Relaxed surfaces of Zr5Ga2C3 (R-3m)

Miller indices refer to the conventional cell with roughly a = 3.3 Å, c = 50.7 Å. A slab's termination, or an adsorbate's site, needn't be the most stable one. Unless it was free, the lattice is the bulk crystal's, which may come from another functional.

A (0001) slab (3 C, 2 Ga and 5 Zr atoms), relaxed in RPBE with the first 5 atoms held:
10
Lattice="3.3581 0 0 -1.679 2.9082 0 0 0 29.7094" pbc="T T F"
C 1.679 0.969 11.083
Zr 0 0 12.349
Ga 0 1.939 14.667
Zr 0 0 17.005
C 1.679 0.969 18.185
Ga 0 0 7.549
Zr 0 1.939 9.8
Zr 0 1.939 19.595
C 0 0 21.047
Zr 1.679 0.969 22.174

A (0001) slab with H added as an adsorbate (9 C, 6 Ga, 1 H and 15 Zr atoms), relaxed in RPBE with the first 21 atoms held:
31
Lattice="0 5.8163 0 -5.0371 2.9082 0 0 0 29.7094" pbc="T T F"
Ga 0 0 6.299
Ga -1.679 2.908 6.299
Ga -3.358 5.816 6.299
Zr -3.358 1.939 8.55
Zr 0 1.939 8.55
Zr -1.679 4.847 8.55
C -1.679 0.969 9.833
C -3.358 3.878 9.833
C 0 3.878 9.833
Zr 0 0 11.099
Zr -1.679 2.908 11.099
Zr -3.358 5.816 11.099
Ga -3.358 1.939 13.417
Ga 0 1.939 13.417
Ga -1.679 4.847 13.417
Zr 0 0 15.755
Zr -1.679 2.908 15.755
Zr -3.358 5.816 15.755
C -1.679 0.969 16.935
C -3.358 3.878 16.935
C 0 3.878 16.935
Zr -3.358 1.939 18.34
Zr 0 1.939 18.357
Zr -1.679 4.847 18.357
C -5.027 2.902 19.79
C -1.69 2.902 19.79
C -3.359 5.829 19.79
Zr -1.715 0.99 20.932
Zr -3.358 3.838 20.932
Zr -5.003 6.806 20.932
H -3.359 1.939 21.997

A (0001) slab with H added as an adsorbate (9 C, 6 Ga, 1 H and 15 Zr atoms), relaxed in RPBE with the first 21 atoms held:
31
Lattice="0 5.8163 0 -5.0371 2.9082 0 0 0 29.7094" pbc="T T F"
Ga 0 0 6.299
Ga -1.679 2.908 6.299
Ga -3.358 5.816 6.299
Zr -3.358 1.939 8.55
Zr 0 1.939 8.55
Zr -1.679 4.847 8.55
C -1.679 0.969 9.833
C -3.358 3.878 9.833
C 0 3.878 9.833
Zr 0 0 11.099
Zr -1.679 2.908 11.099
Zr -3.358 5.816 11.099
Ga -3.358 1.939 13.417
Ga 0 1.939 13.417
Ga -1.679 4.847 13.417
Zr 0 0 15.755
Zr -1.679 2.908 15.755
Zr -3.358 5.816 15.755
C -1.679 0.969 16.935
C -3.358 3.878 16.935
C 0 3.878 16.935
Zr -3.351 1.935 18.352
Zr 0 1.947 18.352
Zr -1.686 4.843 18.353
C 0 0 19.686
C -1.679 2.908 19.837
C -3.358 5.817 19.837
Zr -1.616 0.933 20.948
Zr -3.421 3.841 20.948
Zr 0 3.951 20.948
H -5.035 2.909 22.169

A (0001) slab with OH added as an adsorbate (9 C, 6 Ga, 1 H, 1 O and 15 Zr atoms), relaxed in RPBE with the first 21 atoms held:
32
Lattice="0 5.8163 0 -5.0371 2.9082 0 0 0 29.7094" pbc="T T F"
Ga 0 0 6.299
Ga -1.679 2.908 6.299
Ga -3.358 5.816 6.299
Zr -3.358 1.939 8.55
Zr 0 1.939 8.55
Zr -1.679 4.847 8.55
C -1.679 0.969 9.833
C -3.358 3.878 9.833
C 0 3.878 9.833
Zr 0 0 11.099
Zr -1.679 2.908 11.099
Zr -3.358 5.816 11.099
Ga -3.358 1.939 13.417
Ga 0 1.939 13.417
Ga -1.679 4.847 13.417
Zr 0 0 15.755
Zr -1.679 2.908 15.755
Zr -3.358 5.816 15.755
C -1.679 0.969 16.935
C -3.358 3.878 16.935
C 0 3.878 16.935
Zr -3.358 1.939 18.34
Zr 0 1.939 18.355
Zr -1.679 4.847 18.355
C -5.021 2.899 19.79
C -1.695 2.899 19.79
C -3.358 5.835 19.79
Zr -1.726 0.996 20.944
Zr -3.358 3.824 20.944
Zr -4.991 6.813 20.944
O -3.358 1.939 22.304
H -3.358 1.941 23.272

A (0001) slab with OH added as an adsorbate (9 C, 6 Ga, 1 H, 1 O and 15 Zr atoms), relaxed in RPBE with the first 21 atoms held:
32
Lattice="0 5.8163 0 -5.0371 2.9082 0 0 0 29.7094" pbc="T T F"
Ga 0 0 6.299
Ga -1.679 2.908 6.299
Ga -3.358 5.816 6.299
Zr -3.358 1.939 8.55
Zr 0 1.939 8.55
Zr -1.679 4.847 8.55
C -1.679 0.969 9.833
C -3.358 3.878 9.833
C 0 3.878 9.833
Zr 0 0 11.099
Zr -1.679 2.908 11.099
Zr -3.358 5.816 11.099
Ga -3.358 1.939 13.417
Ga 0 1.939 13.417
Ga -1.679 4.847 13.417
Zr 0 0 15.755
Zr -1.679 2.908 15.755
Zr -3.358 5.816 15.755
C -1.679 0.969 16.935
C -3.358 3.878 16.935
C 0 3.878 16.935
Zr -3.345 1.931 18.356
Zr 0 1.954 18.356
Zr -1.692 4.84 18.357
C 0 0 19.693
C -1.679 2.908 19.827
C -3.358 5.816 19.827
Zr -1.623 0.938 20.94
Zr -3.414 3.845 20.941
Zr 0 3.942 20.941
O -0.002 5.815 22.368
H -0.003 5.816 23.337
